Relaxed structures from a DFT study of these cases:
- Au (Fm-3m)
- pseudomorphic Au on Hf(0001)

They can include metastable forms and reference structures, such as a clean host or a free molecule. Learned potentials proposed many of the starting structures, and made any amorphous part.

Whole layers (AuHf8, net moment 0.9 μB), relaxed in r2SCAN+rVV10 with the first 2 atoms held:
9
Lattice="3.1861 0 0 1.5931 2.7592 0 0 0 39.6" pbc="T T F"
Hf 0 0 2
Hf 3.186 1.839 4.513
Hf 0 0 7.076
Hf 3.186 1.839 9.572
Hf 0 0 12.094
Hf 3.186 1.839 14.592
Hf 0 0 17.151
Hf 3.186 1.839 19.591
Au 0 0 21.715

Whole layers (AuHf8, net moment 0.9 μB), relaxed in r2SCAN+rVV10 with the first 2 atoms held:
9
Lattice="3.1861 0 0 1.5931 2.7592 0 0 0 39.6" pbc="T T F"
Hf 0 0 2
Hf 3.186 1.839 4.513
Hf 0 0 7.076
Hf 3.186 1.839 9.57
Hf 0 0 12.095
Hf 3.186 1.839 14.59
Hf 0 0 17.152
Hf 3.186 1.839 19.583
Au 1.593 0.92 21.698

Whole layers (AuHf8), relaxed in PBEsol with the first 2 atoms held:
9
Lattice="3.1596 0 0 1.5798 2.7363 0 0 0 39.2705" pbc="T T F"
Hf 0 0 1.983
Hf 3.16 1.824 4.475
Hf 0 0 7.015
Hf 3.16 1.824 9.505
Hf 0 0 12.006
Hf 3.16 1.824 14.496
Hf 0 0 17.029
Hf 3.16 1.824 19.461
Au 1.58 0.912 21.58

Whole layers (AuHf8), relaxed in rev-vdW-DF2 with the first 2 atoms held:
9
Lattice="3.1784 0 0 1.5892 2.7526 0 0 0 39.5042" pbc="T T F"
Hf 0 0 1.995
Hf 3.178 1.835 4.502
Hf 0 0 7.058
Hf 3.178 1.835 9.563
Hf 0 0 12.08
Hf 3.178 1.835 14.584
Hf 0 0 17.137
Hf 3.178 1.835 19.578
Au 1.589 0.917 21.722

Whole layers (AuHf8, net moment 0.5 μB), relaxed in RPBE with the first 2 atoms held:
9
Lattice="3.2338 0 0 1.6169 2.8005 0 0 0 40.1928" pbc="T T F"
Hf 0 0 2.03
Hf 3.234 1.867 4.58
Hf 0 0 7.183
Hf 3.234 1.867 9.721
Hf 0 0 12.29
Hf 3.234 1.867 14.827
Hf 0 0 17.435
Hf 3.234 1.867 19.903
Au 1.617 0.934 22.069

Whole layers (Au2Hf8, net moment 0.9 μB), relaxed in r2SCAN+rVV10 with the first 2 atoms held:
10
Lattice="3.1861 0 0 1.5931 2.7592 0 0 0 39.6" pbc="T T F"
Hf 0 0 2
Hf 3.186 1.839 4.513
Hf 0 0 7.077
Hf 3.187 1.84 9.57
Hf 0.001 0.001 12.1
Hf 3.187 1.84 14.585
Hf 0.001 0.001 17.167
Hf 3.188 1.84 19.597
Au 1.595 0.921 21.727
Au 3.188 1.84 23.911

Whole layers (Au2Hf8, net moment 0.9 μB), relaxed in r2SCAN+rVV10 with the first 2 atoms held:
10
Lattice="3.1861 0 0 1.5931 2.7592 0 0 0 39.6" pbc="T T F"
Hf 0 0 2
Hf 3.186 1.839 4.513
Hf 0 0 7.078
Hf 3.186 1.839 9.569
Hf 0 0 12.098
Hf 3.186 1.839 14.584
Hf 0 0 17.162
Hf 3.186 1.839 19.594
Au 1.593 0.92 21.727
Au 0 0 23.92

Whole layers (Au2Hf8), relaxed in PBEsol with the first 2 atoms held:
10
Lattice="3.1596 0 0 1.5798 2.7363 0 0 0 39.2705" pbc="T T F"
Hf 0 0 1.983
Hf 3.16 1.824 4.475
Hf 0 0 7.012
Hf 3.16 1.824 9.502
Hf 0 0 12.004
Hf 3.16 1.824 14.486
Hf 0 0 17.031
Hf 3.16 1.824 19.458
Au 1.58 0.912 21.602
Au 0 0 23.783

Whole layers (Au2Hf8), relaxed in rev-vdW-DF2 with the first 2 atoms held:
10
Lattice="3.1784 0 0 1.5892 2.7526 0 0 0 39.5042" pbc="T T F"
Hf 0 0 1.995
Hf 3.178 1.835 4.502
Hf 0 0 7.055
Hf 3.178 1.835 9.56
Hf 0 0 12.078
Hf 3.178 1.835 14.575
Hf 0 0 17.14
Hf 3.178 1.835 19.578
Au 1.589 0.917 21.737
Au 0 0 23.974

Whole layers (Au2Hf8, net moment 0.5 μB), relaxed in RPBE with the first 2 atoms held:
10
Lattice="3.2338 0 0 1.6169 2.8005 0 0 0 40.1928" pbc="T T F"
Hf 0 0 2.03
Hf 3.234 1.867 4.58
Hf 0 0 7.183
Hf 3.234 1.867 9.72
Hf 0 0 12.294
Hf 3.234 1.867 14.822
Hf 0 0 17.449
Hf 3.234 1.867 19.919
Au 1.617 0.933 22.094
Au 0 0 24.377

Whole layers (Au3Hf8, net moment 0.9 μB), relaxed in r2SCAN+rVV10 with the first 2 atoms held:
11
Lattice="3.1861 0 0 1.5931 2.7592 0 0 0 39.6" pbc="T T F"
Hf 0 0 2
Hf 3.186 1.839 4.513
Hf 0 0 7.079
Hf 3.186 1.839 9.572
Hf 0 0 12.104
Hf 3.186 1.839 14.59
Hf 0 0 17.17
Hf 3.186 1.84 19.614
Au 1.593 0.92 21.754
Au 0 0 23.959
Au 1.593 0.92 26.077

Whole layers (Au3Hf8, net moment 0.9 μB), relaxed in r2SCAN+rVV10 with the first 2 atoms held:
11
Lattice="3.1861 0 0 1.5931 2.7592 0 0 0 39.6" pbc="T T F"
Hf 0 0 2
Hf 3.186 1.839 4.513
Hf 0 0 7.079
Hf 3.186 1.839 9.572
Hf 0 0 12.104
Hf 3.186 1.839 14.59
Hf 0 0 17.169
Hf 3.186 1.839 19.613
Au 1.593 0.92 21.758
Au 0 0 23.946
Au 3.186 1.84 26.046

Whole layers (Au3Hf8), relaxed in PBEsol with the first 2 atoms held:
11
Lattice="3.1596 0 0 1.5798 2.7363 0 0 0 39.2705" pbc="T T F"
Hf 0 0 1.983
Hf 3.16 1.824 4.475
Hf 0 0 7.013
Hf 3.16 1.824 9.503
Hf 0 0 12.007
Hf 3.16 1.824 14.488
Hf 0 0 17.033
Hf 3.16 1.824 19.472
Au 1.58 0.912 21.628
Au 0 0 23.814
Au 3.16 1.824 25.915

Whole layers (Au3Hf8), relaxed in rev-vdW-DF2 with the first 2 atoms held:
11
Lattice="3.1784 0 0 1.5892 2.7526 0 0 0 39.5042" pbc="T T F"
Hf 0 0 1.995
Hf 3.178 1.835 4.502
Hf 0 0 7.056
Hf 3.178 1.835 9.561
Hf 0 0 12.079
Hf 3.178 1.835 14.574
Hf 0 0 17.138
Hf 3.178 1.835 19.585
Au 1.589 0.917 21.756
Au 0 0 23.987
Au 3.178 1.835 26.138

Whole layers (Au3Hf8, net moment 0.5 μB), relaxed in RPBE with the first 2 atoms held:
11
Lattice="3.2338 0 0 1.6169 2.8005 0 0 0 40.1928" pbc="T T F"
Hf 0 0 2.03
Hf 3.234 1.867 4.58
Hf 0 0 7.183
Hf 3.234 1.867 9.72
Hf 0 0 12.296
Hf 3.234 1.867 14.823
Hf 0 0 17.449
Hf 3.234 1.867 19.929
Au 1.617 0.934 22.118
Au 0 0 24.398
Au 3.234 1.867 26.581

Whole layers (AuHf8, net moment 2.1 μB), relaxed in r2SCAN+rVV10 with the first 2 atoms held:
9
Lattice="3.1861 0 0 1.5931 2.7592 0 0 0 39.6" pbc="T T F"
Hf 0 0 2
Hf 3.186 1.839 4.513
Hf 0 0 7.072
Hf 3.187 1.84 9.579
Hf 0.001 0 12.074
Hf 3.187 1.84 14.646
Hf 0.001 0.001 17.083
Au 3.187 1.84 19.368
Hf 0.001 0.001 21.553

Whole layers (AuHf8, net moment 1.6 μB), relaxed in r2SCAN+rVV10 with the first 2 atoms held:
9
Lattice="3.1861 0 0 1.5931 2.7592 0 0 0 39.6" pbc="T T F"
Hf 0 0 2
Hf 3.186 1.839 4.513
Hf 0 0 7.07
Hf 3.186 1.839 9.579
Hf 0 0 12.074
Hf 3.186 1.839 14.645
Hf 0 0 17.087
Au 3.186 1.839 19.384
Hf 1.593 0.92 21.581

Whole layers (AuHf8, net moment 0.6 μB), relaxed in PBEsol with the first 2 atoms held:
9
Lattice="3.1596 0 0 1.5798 2.7363 0 0 0 39.2705" pbc="T T F"
Hf 0 0 1.983
Hf 3.16 1.824 4.475
Hf 0 0 7.013
Hf 3.16 1.824 9.508
Hf 0 0 11.992
Hf 3.16 1.824 14.541
Hf 0 0 16.973
Au 3.16 1.824 19.276
Hf 1.58 0.912 21.479

Whole layers (AuHf8, net moment 0.6 μB), relaxed in rev-vdW-DF2 with the first 2 atoms held:
9
Lattice="3.1784 0 0 1.5892 2.7526 0 0 0 39.5042" pbc="T T F"
Hf 0 0 1.995
Hf 3.178 1.835 4.502
Hf 0 0 7.055
Hf 3.178 1.835 9.566
Hf 0 0 12.063
Hf 3.178 1.835 14.63
Hf 0 0 17.072
Au 3.178 1.835 19.396
Hf 1.589 0.917 21.623

Whole layers (AuHf8, net moment 1.2 μB), relaxed in RPBE with the first 2 atoms held:
9
Lattice="3.2338 0 0 1.6169 2.8005 0 0 0 40.1928" pbc="T T F"
Hf 0 0 2.03
Hf 3.234 1.867 4.58
Hf 0 0 7.177
Hf 3.234 1.867 9.729
Hf 0 0 12.265
Hf 3.234 1.867 14.883
Hf 0 0 17.359
Au 3.234 1.867 19.714
Hf 1.617 0.934 21.952
